Relaxed point defects in Li2NaAs (Fm-3m)

Each is one defect in a periodic cell, named by the atoms that it adds and removes. Nearby atoms may have rearranged, and its site needn't be the most stable one. Unless it was free, the lattice is the bulk crystal's, which may come from another functional.

One interstitial H atom (As13HLi26Na13, charge +1), loosely relaxed in r2SCAN+rVV10:
53
Lattice="9.5571 0 -3.1857 3.1857 -9.5571 0 0 3.1857 -9.5571" pbc="T T T"
As 9.553 3.112 -12.677
Li 7.943 -1.583 -11.156
Li 7.956 -4.781 -11.146
Li 11.091 -4.751 -11.09
Li 7.812 1.517 -11.076
Na 6.388 -6.387 -9.56
As 9.543 -6.376 -9.555
Na 3.169 -3.164 -9.558
As 6.346 -3.198 -9.555
Na 9.525 -3.156 -9.555
As 9.55 0.039 -9.596
As 3.173 -0.009 -9.548
Na 6.309 -0.042 -9.514
Li 7.931 -4.752 -8.002
Li 11.128 -4.763 -7.973
Li 4.753 -1.618 -7.952
Li 7.943 -1.592 -7.957
Li 7.931 1.594 -7.97
Li 4.803 -4.767 -7.909
Li 1.593 -1.594 -7.949
Li 1.729 1.507 -7.887
Li 4.759 1.572 -7.945
As 6.359 -6.372 -6.377
Na 9.481 -6.309 -6.439
As 3.172 -3.207 -6.369
Na 6.361 -3.188 -6.373
As 9.545 -3.174 -6.375
As 6.371 -0.008 -6.355
Na 9.548 0 -6.411
Na 3.171 -6.383 -6.337
Na 3.218 -0.06 -6.305
Li 10.973 -7.856 -4.887
Li 4.786 -7.968 -4.775
Li 7.957 -7.957 -4.791
Li 4.778 -4.779 -4.793
Li 7.969 -4.76 -4.785
Li 11.133 -4.79 -4.792
Li 1.59 -1.613 -4.773
Li 7.921 -1.646 -4.804
Li 4.783 -1.622 -4.741
As 3.172 -6.395 -3.164
As 9.555 -6.384 -3.19
Na 6.414 -6.327 -3.235
Na 3.191 -3.219 -3.191
As 6.364 -3.191 -3.182
Na 9.562 -3.221 -3.175
As 3.165 -0.006 -3.174
Na 6.34 0.007 -3.181
Li 4.918 -7.871 -1.696
Li 4.774 -4.797 -1.587
Li 1.627 -1.654 -1.62
Li 4.764 -1.601 -1.597
H 3.156 -8.519 -1.054

One interstitial H atom (As13HLi26Na13, charge -1), loosely relaxed in r2SCAN+rVV10:
53
Lattice="9.5571 0 -3.1857 3.1857 -9.5571 0 0 3.1857 -9.5571" pbc="T T T"
Li 11.135 -4.807 -11.295
Li 7.977 -4.761 -11.205
Li 7.968 -1.645 -11.173
Li 7.969 1.635 -11.155
Na 3.168 -3.215 -9.688
Na 6.394 -6.406 -9.568
As 9.583 -6.345 -9.573
As 6.417 -3.223 -9.615
Na 9.65 -3.217 -9.569
As 9.539 -0.01 -9.592
Na 6.405 -0.007 -9.545
As 3.178 0.013 -9.376
Li 4.772 -4.788 -8.085
Li 7.957 -4.768 -8.002
Li 7.952 -1.66 -7.984
Li 1.595 -1.636 -8.026
Li 4.772 -1.629 -8.034
Li 8.002 1.602 -8.027
Li 1.58 1.585 -7.932
Li 4.769 1.556 -7.926
Li 11.446 -4.512 -7.754
As 3.187 -3.218 -6.807
Na 9.605 -6.344 -6.497
Na 9.597 -0.071 -6.534
As 6.373 -6.386 -6.425
Na 3.198 -6.257 -6.386
Na 6.267 -3.241 -6.36
Na 3.166 -0.115 -6.355
As 6.398 -0.02 -6.431
As 9.52 -3.202 -6.338
Li 11.163 -8.027 -4.877
Li 7.955 -7.946 -4.886
Li 4.774 -7.974 -4.847
Li 7.956 -4.797 -4.83
Li 11.052 -4.838 -4.778
Li 7.952 -1.614 -4.845
Li 4.444 -4.483 -4.565
Li 1.889 -1.942 -4.612
Li 4.456 -1.934 -4.635
H 3.121 -3.246 -4.246
Na 6.303 -0.05 -3.381
As 9.516 -6.39 -3.267
Na 6.334 -6.344 -3.332
As 3.195 -6.421 -3.167
As 6.376 -3.191 -3.152
Na 9.515 -3.204 -3.154
As 3.189 0.002 -3.184
As 9.532 -0.033 -3.24
Na 3.267 -3.048 -2.42
Li 4.802 -8.004 -1.668
Li 4.9 -4.893 -1.564
Li 1.431 -1.511 -1.538
Li 4.969 -1.445 -1.545

One interstitial H atom (As13HLi26Na13, atomic moments summing to 0.4 μB), relaxed in r2SCAN+rVV10:
53
Lattice="9.5571 0 -3.1857 3.1857 -9.5571 0 0 3.1857 -9.5571" pbc="T T T"
Li 7.973 -4.788 -11.173
Li 11.12 -4.825 -11.242
Li 7.967 -1.625 -11.164
Li 7.963 1.609 -11.152
Na 3.184 -3.205 -9.679
Na 6.398 -6.39 -9.559
As 9.581 -6.36 -9.556
As 6.398 -3.213 -9.579
Na 9.58 -3.219 -9.571
Na 6.414 0.006 -9.553
As 9.566 -0.026 -9.56
As 3.188 0.003 -9.477
Li 4.803 -4.816 -8.03
Li 7.968 -4.78 -7.98
Li 1.566 -1.592 -8.01
Li 4.805 -1.579 -8.02
Li 7.977 -1.625 -7.972
Li 1.589 1.586 -7.957
Li 7.985 1.596 -7.985
Li 4.774 1.568 -7.942
Li 11.282 -4.669 -7.845
As 3.191 -3.2 -6.686
Na 3.19 -6.351 -6.386
As 6.355 -6.369 -6.382
Na 9.56 -6.372 -6.429
Na 6.352 -3.202 -6.391
Na 3.169 -0.034 -6.382
As 6.367 -0.027 -6.389
Na 9.566 -0.03 -6.432
As 9.546 -3.2 -6.348
Li 4.772 -7.98 -4.797
Li 7.955 -7.971 -4.83
Li 11.14 -8.003 -4.82
Li 7.948 -4.794 -4.792
Li 11.052 -4.837 -4.752
Li 7.952 -1.606 -4.81
Li 4.645 -4.66 -4.678
H 3.138 -3.242 -4.695
Li 1.716 -1.744 -4.679
Li 4.636 -1.747 -4.691
Na 6.362 -6.381 -3.254
Na 6.337 -0.033 -3.282
As 3.189 -6.393 -3.172
As 9.535 -6.393 -3.216
As 6.365 -3.196 -3.17
Na 9.521 -3.183 -3.174
As 3.186 -0.015 -3.182
As 9.545 -0.018 -3.205
Na 3.196 -3.185 -2.684
Li 4.802 -7.998 -1.631
Li 4.88 -4.853 -1.555
Li 4.868 -1.527 -1.556
Li 1.513 -1.539 -1.538
